Relaxed surfaces of La6Ir3O (Cmc21)

Miller indices refer to the conventional cell with roughly a = 11.4 Å, b = 14.4 Å, c = 6.9 Å. A slab's termination, or an adsorbate's site, needn't be the most stable one. Unless it was free, the lattice is the bulk crystal's, which may come from another functional.

A (221) slab (18 Ir, 36 La and 6 O atoms), relaxed in r2SCAN with the first 20 atoms held:
60
Lattice="9.1796 0 0 2.1712 16.4526 0 0 0 26.2478" pbc="T T F"
La 2.42 3.989 11.567
La 2.023 8.108 11.872
La 4.201 11.954 12.2
La 7.15 7.718 12.391
Ir 2.191 13.902 12.644
La 9.327 11.642 12.77
Ir 2.47 1.398 12.899
La 8.931 15.475 12.89
O 2.306 6.004 12.974
Ir 4.441 9.159 13.013
Ir 6.91 13.115 13.257
La 8.598 2.672 13.525
Ir 6.709 4.976 13.728
La 4.83 15.126 13.658
Ir 9.16 8.925 13.984
O 6.874 1.135 14.145
La 4.932 2.533 14.139
La 4.247 6.574 14.251
La 9.761 6.072 14.631
La 6.521 10.354 14.68
La 4.731 14.811 7.922
La 2.128 2.393 8.156
La 4.348 5.975 8.483
La 7.133 1.645 8.601
La 9.229 5.955 8.87
Ir 2.156 7.858 9.149
O 2.376 0.262 9.178
La 8.989 9.613 9.163
Ir 4.501 3.326 9.396
Ir 4.492 12.74 9.407
Ir 6.881 7.33 9.583
La 4.73 9.364 9.708
La 10.775 13.387 9.847
Ir 9.199 3.116 9.981
Ir 8.896 15.714 10.049
O 9.079 11.653 10.268
La 7.137 13.215 10.359
La 4.292 0.791 10.611
La 0.586 0.308 10.873
La 6.641 4.504 10.94
La 2.422 9.801 15.363
La 2.076 13.97 15.686
La 2.046 1.42 15.904
La 7.063 13.515 15.992
Ir 9.24 3.439 16.167
La 7.304 1.073 16.537
Ir 2.51 7.209 16.612
La 6.696 4.81 16.705
Ir 4.621 14.934 16.678
Ir 4.621 2.433 16.9
O 2.243 11.988 17.054
La 8.51 8.467 17.186
Ir 6.669 10.732 17.403
Ir 8.992 14.796 17.405
La 2.463 4.647 17.524
O 6.75 7.03 17.59
La 4.913 8.241 17.97
La 4.353 12.35 18.043
La 6.535 16.266 18.199
La 9.422 12.222 18.321

A (041) slab (24 Ir, 48 La and 8 O atoms), relaxed in r2SCAN with the first 35 atoms held:
80
Lattice="11.3433 0 0 -5.6717 15.596 0 0 0 28.6082" pbc="T T F"
La 1.877 0.257 12.494
La 9.466 0.257 12.494
La -1.8 8.107 12.497
La 1.8 8.107 12.497
La 5.672 7.885 12.553
Ir 5.672 13.621 12.648
La 0 15.547 12.717
La 5.672 3.699 13.005
Ir 3.657 5.892 13.226
Ir 7.687 5.892 13.226
La 0 11.44 13.211
La 1.877 3.692 13.384
La 9.466 3.692 13.384
La -3.872 11.521 13.425
La 3.872 11.521 13.425
O 5.672 9.995 13.819
O 0 13.685 14.218
Ir 3.657 1.386 14.39
Ir 7.687 1.386 14.39
Ir 0 8.67 14.664
La -1.877 6.385 15.693
La 1.877 6.385 15.693
La -1.8 14.235 15.696
La 1.8 14.235 15.696
Ir 0 4.153 15.847
La 5.672 14.013 15.752
La 5.672 6.078 15.916
La 5.672 9.827 16.205
La 5.672 1.972 16.41
Ir -3.657 12.02 16.426
Ir 3.657 12.02 16.426
La 1.8 2.053 16.624
La 9.543 2.053 16.624
La -1.877 9.819 16.584
La 1.877 9.819 16.584
O 0 1.468 8.011
Ir 5.672 11.567 8.629
La 1.768 1.731 9.158
La 9.575 1.731 9.158
La 3.877 9.595 9.198
La 7.466 9.595 9.198
La 5.672 1.732 9.406
Ir 5.672 7.47 9.735
La 0 9.515 9.669
La 0 13.344 9.734
La -3.79 13.096 10.137
La 3.79 13.096 10.137
La 0 5.314 10.234
La 3.886 5.421 10.267
La 7.457 5.421 10.267
Ir -1.86 15.375 10.301
Ir 1.86 15.375 10.301
O 5.672 3.812 10.604
O 0 7.509 11.028
Ir -1.996 10.84 11.082
Ir 1.996 10.84 11.082
Ir 0 2.605 11.385
O 0 0.636 16.858
O 5.672 4.191 17.452
Ir 3.575 7.357 17.734
Ir 7.768 7.357 17.734
Ir 0 14.808 17.948
Ir -3.681 14.031 18.514
Ir 3.681 14.031 18.514
La 0 4.596 18.891
Ir 0 10.128 18.897
La 3.891 4.64 18.968
La 7.453 4.64 18.968
La 5.672 12.174 19.004
La -1.799 12.35 19.063
La 1.799 12.35 19.063
La 0 0.382 19.258
Ir 2.151 2.596 19.319
Ir 9.192 2.596 19.319
La 5.672 8.049 19.352
La 3.765 0.423 19.675
La 7.578 0.423 19.675
La -1.764 8.104 19.859
La 1.764 8.104 19.859
O 0 6.701 19.967

A (331) slab (24 Ir, 48 La and 8 O atoms), relaxed in r2SCAN with the first 27 atoms held:
80
Lattice="9.1796 0 0 2.1712 22.5746 0 0 0 27.2329" pbc="T T F"
Ir 4.441 2.974 11.502
O 4.477 22.43 11.988
Ir 9.16 2.903 12.498
Ir 4.642 17.876 12.678
La 6.521 4.428 12.948
Ir 8.88 21.542 12.901
La 4.201 11.945 12.967
Ir 2.191 13.94 13.081
La 8.931 15.531 13.063
La 10.769 19.236 13.083
La 4.247 0.629 13.151
La 2.023 8.098 13.282
La 0.581 0.197 13.61
La 9.327 11.732 13.581
La 2.42 3.985 13.666
La 7.103 19.2 13.712
Ir 6.91 13.265 13.817
La 7.15 7.799 13.859
La 4.83 15.315 13.879
O 9.045 17.823 13.951
Ir 4.441 9.324 14.233
O 2.306 6.205 14.719
Ir 9.16 9.253 15.229
Ir 2.47 1.651 15.409
Ir 6.709 5.318 15.632
La 6.521 10.779 15.679
La 4.201 18.295 15.698
La 4.21 18.089 7.953
La 9.217 17.286 8.61
Ir 6.736 18.934 9.141
O 4.38 16.363 9.221
Ir 2.017 18.898 9.901
La 8.838 20.536 10.132
La 4.317 5.413 10.224
Ir 4.574 11.593 10.334
Ir 9.019 15.082 10.267
La 8.923 9.062 10.392
La 1.719 12.791 10.389
La 6.316 16.718 10.508
La 2.056 1.796 10.599
Ir 2.049 7.352 10.644
La 9.223 5.425 10.74
La 7.103 12.808 10.833
La 2.733 16.398 10.886
La 4.702 9 10.961
La 4.596 20.175 10.959
O 9.086 11.343 11.076
La 7.16 1.448 11.243
Ir 6.9 6.892 11.167
Ir 2.203 20.353 15.675
La 8.59 2.869 15.824
La 4.202 6.985 15.923
La 2.115 14.411 16.049
La 8.91 21.83 15.994
La 4.979 3.017 16.323
La 9.715 6.472 16.267
La 9.359 18.164 16.282
La 2.446 10.386 16.409
La 7.113 14.199 16.511
Ir 6.784 19.533 16.492
La 4.621 21.649 16.709
O 6.862 1.529 16.97
Ir 4.487 15.69 17.198
O 2.317 12.627 17.674
Ir 9.247 15.637 17.816
Ir 2.416 8.093 18.062
La 2.106 2.476 18.343
Ir 9.133 4.182 18.298
Ir 6.714 11.66 18.274
La 8.564 9.342 18.439
La 6.561 17.28 18.402
La 6.655 5.778 18.517
La 4.381 13.24 18.748
Ir 4.578 3.771 18.863
La 2.38 16.621 18.95
La 9.592 13.095 19.003
La 7.044 2.174 19.127
O 6.763 8.095 19.142
La 4.944 9.324 19.285
La 2.348 5.852 19.446

A (120) slab (24 Ir, 48 La and 8 O atoms), relaxed in r2SCAN with the first 26 atoms held:
80
Lattice="6.9126 0 0 0 26.8901 0 0 0 27.3532" pbc="T T F"
La 3.69 19.762 11.917
La 3.644 12.986 11.977
Ir 1.736 15.198 11.956
La 0.187 24.384 12.331
La 0.234 17.608 12.391
Ir 5.192 22.172 12.352
Ir 5.521 0.047 13.028
La 3.69 4.569 13.03
La 3.644 24.813 13.006
O 2.519 2.484 13.106
La 0.018 9.173 13.053
La 0.063 2.563 13.229
Ir 2.065 7.033 13.444
Ir 5.521 12.107 13.91
La 3.52 16.578 14.125
O 5.976 16.656 14.248
La 3.475 9.967 14.3
La 0.234 14.571 14.323
Ir 2.065 19.094 14.325
La 0.187 21.217 14.347
La 3.69 1.532 14.962
La 3.644 21.646 15.022
Ir 1.736 23.858 15.001
Ir 5.192 3.942 15.397
La 0.187 6.154 15.376
La 0.234 26.268 15.436
La 6.892 24.229 8.049
La 3.411 26.424 7.99
Ir 5.456 21.946 8.054
La 3.818 19.613 8.253
La 0.317 3.862 8.42
O 5.574 26.035 8.418
La 3.509 11.556 8.789
Ir 2.19 2.052 8.928
La 3.72 4.419 8.967
Ir 1.668 6.345 9.18
La 6.791 15.887 9.205
La 0.242 8.818 9.273
Ir 5.005 13.655 9.577
O 2.6 20.673 9.884
La 3.644 22.872 9.915
La 6.868 0.446 9.977
La 3.416 15.999 9.975
Ir 5.369 18.145 10.134
La 0.068 20.786 10.067
Ir 1.91 25.239 10.144
Ir 5.538 3.488 10.857
La 3.52 7.99 10.988
Ir 2.058 10.454 10.973
O 6.027 8.082 11.141
La 0.17 12.536 11.156
La 3.485 1.312 11.293
La 0.225 5.921 11.398
La 3.682 13.219 15.955
La 0.028 17.828 16.06
La 3.627 6.604 16.197
O 2.57 11.058 16.212
Ir 5.514 8.686 16.38
La 0.064 11.151 16.365
Ir 2.082 15.652 16.496
Ir 1.913 0.995 17.22
Ir 5.366 20.792 17.209
La 3.525 25.244 17.286
La 6.872 3.141 17.379
La 3.411 18.694 17.376
La 0.188 23.158 17.438
O 6.056 25.358 17.469
Ir 1.549 5.485 17.776
La 3.334 3.254 18.148
La 3.699 10.322 18.08
Ir 5.125 12.796 18.173
La 0.264 14.721 18.386
Ir 5.646 17.088 18.425
La 0.053 7.584 18.564
La 3.774 15.278 18.933
O 2.117 19.996 18.935
La 0.362 26.418 19.1
La 3.436 21.801 19.304
Ir 2 24.084 19.3
La 6.867 19.607 19.363

A (131) slab (18 Ir, 36 La and 6 O atoms), relaxed in r2SCAN with the first 23 atoms held:
60
Lattice="11.4913 0 0 -1.4403 13.2053 0 0 0 26.9761" pbc="T T F"
La 0.225 8.254 11.55
La 7.172 0.815 11.697
La 10.693 2.985 11.725
Ir 2.961 8.007 12.25
La 2.21 5.123 12.443
La 5.785 7.345 12.52
Ir 3.045 12.794 12.726
La 1.39 0.053 12.8
Ir 10.415 5.757 12.801
O 8.741 2.272 12.909
La 7.65 10.993 13.18
Ir -1.007 10.543 13.295
Ir 4.95 4.762 13.575
La 7.894 4.339 13.767
La 3.971 2.143 14.045
O 7.171 8.782 13.958
La 1.802 10.235 14.035
Ir 0.913 2.512 14.126
La 9.426 8.095 14.363
La 9.671 1.441 14.95
La 4.384 12.326 15.279
La -0.161 4.888 15.426
La 3.36 7.057 15.454
La 7.444 3.87 7.95
La 5.218 12.424 8.15
La 9.88 0.952 8.715
La 1.464 3.485 8.763
Ir 10.06 3.623 8.953
La 7.338 8.931 8.996
Ir 6.196 1.802 9.153
Ir 10.031 8.659 9.249
O 3.42 11.714 9.2
La 3.537 7.006 9.476
Ir 6.283 6.33 9.678
La 3.684 0.361 9.942
Ir 0.818 1.041 10.027
O 2.854 4.863 10.1
La 9.221 6.108 10.225
La 9.866 11.176 10.283
Ir 6.903 11.606 10.315
La 5.173 4.036 10.699
La 4.083 10.633 11.14
Ir 7.109 12.236 15.875
La 6.555 9.287 16.26
La 9.93 11.35 16.344
Ir 8.51 3.655 16.465
La 5.592 4.077 16.454
Ir 2.91 9.783 16.668
La 1.726 1.708 16.807
Ir 4.666 1.302 16.905
O 1.509 6.188 16.898
Ir 9.288 8.504 17.093
O 0.004 12.747 17.397
Ir 5.11 6.627 17.633
La 7.428 1.178 17.725
La 0.528 8.213 17.658
La 8.163 6.117 17.926
La 2.106 12.148 18.051
La 2.757 5.284 18.545
La 4.133 8.776 18.946
